Relaxed structures from a DFT study of atomic N adsorbed on W(110)

They can include metastable forms and reference structures, such as a clean host or a free molecule. Learned potentials proposed many of the starting structures, and made any amorphous part.

A slab (NW64), relaxed in rev-vdW-DF2 with the first 32 atoms held:
65
Lattice="10.9878 0 0 -3.6626 10.3594 0 0 0 20" pbc="T T F"
W 0 0 6
W 2.747 0 6
W 5.494 0 6
W 8.241 0 6
W -0.916 2.59 6
W 1.831 2.59 6
W 4.578 2.59 6
W 7.325 2.59 6
W -1.831 5.18 6
W 0.916 5.18 6
W 3.663 5.18 6
W 6.41 5.18 6
W -2.747 7.769 6
W 0 7.769 6
W 2.747 7.769 6
W 5.494 7.769 6
W 0.916 1.295 8.243
W 3.663 1.295 8.243
W 6.41 1.295 8.243
W 9.156 1.295 8.243
W 0 3.885 8.243
W 2.747 3.885 8.243
W 5.494 3.885 8.243
W 8.241 3.885 8.243
W -0.916 6.475 8.243
W 1.831 6.475 8.243
W 4.578 6.475 8.243
W 7.325 6.475 8.243
W -1.831 9.064 8.243
W 0.916 9.064 8.243
W 3.663 9.064 8.243
W 6.41 9.064 8.243
W 2.74 -0.001 10.497
W 5.492 0.001 10.488
W 8.241 -0.001 10.49
W -0.913 2.585 10.496
W 1.833 2.588 10.488
W 4.577 2.597 10.497
W 7.325 2.591 10.486
W -1.829 5.178 10.486
W 0.922 5.179 10.496
W 3.677 5.186 10.47
W 6.413 5.177 10.492
W -2.743 7.767 10.492
W -0.001 7.769 10.486
W 2.747 7.77 10.49
W 5.495 7.768 10.495
W 7.324 10.343 10.47
W 9.152 1.292 12.636
W 1.833 6.479 12.636
W 3.74 1.24 12.656
W 0.926 1.309 12.716
W 6.411 1.295 12.661
W -0.06 3.927 12.697
W 2.737 3.871 12.716
W 5.492 3.88 12.663
W 8.238 3.884 12.66
W -0.916 6.477 12.66
W 4.586 6.463 12.651
W 7.327 6.473 12.661
W -1.828 9.067 12.663
W 0.916 9.062 12.661
W 3.67 9.059 12.653
W 6.422 9.061 12.651
N 1.393 2.9 13.803

A slab (NW64), relaxed in rev-vdW-DF2 with the first 32 atoms held:
65
Lattice="10.9878 0 0 -3.6626 10.3594 0 0 0 20" pbc="T T F"
W 0 0 6
W 2.747 0 6
W 5.494 0 6
W 8.241 0 6
W -0.916 2.59 6
W 1.831 2.59 6
W 4.578 2.59 6
W 7.325 2.59 6
W -1.831 5.18 6
W 0.916 5.18 6
W 3.663 5.18 6
W 6.41 5.18 6
W -2.747 7.769 6
W 0 7.769 6
W 2.747 7.769 6
W 5.494 7.769 6
W 0.916 1.295 8.243
W 3.663 1.295 8.243
W 6.41 1.295 8.243
W 9.156 1.295 8.243
W 0 3.885 8.243
W 2.747 3.885 8.243
W 5.494 3.885 8.243
W 8.241 3.885 8.243
W -0.916 6.475 8.243
W 1.831 6.475 8.243
W 4.578 6.475 8.243
W 7.325 6.475 8.243
W -1.831 9.064 8.243
W 0.916 9.064 8.243
W 3.663 9.064 8.243
W 6.41 9.064 8.243
W 0 0 10.49
W 5.494 0 10.473
W 8.233 0.009 10.5
W -0.906 2.588 10.492
W 1.847 2.579 10.495
W 4.59 2.586 10.5
W 7.343 2.615 10.458
W -1.831 5.18 10.494
W 0.921 5.171 10.492
W 3.663 5.18 10.49
W 6.405 5.189 10.492
W -0.018 7.744 10.458
W 2.736 7.773 10.5
W 5.478 7.781 10.495
W 8.231 7.772 10.492
W -0.908 10.35 10.5
W 8.246 3.892 12.649
W -0.92 6.468 12.649
W 0.945 1.288 12.659
W 3.664 1.294 12.702
W 6.433 1.328 12.691
W 9.166 1.301 12.651
W 0.007 3.879 12.658
W 2.763 3.86 12.659
W 5.496 3.896 12.651
W 1.829 6.463 12.651
W 4.562 6.5 12.659
W 7.318 6.48 12.658
W 0.892 9.032 12.691
W -1.841 9.059 12.651
W 3.662 9.065 12.702
W 6.381 9.072 12.659
N 1.84 10.353 13.786
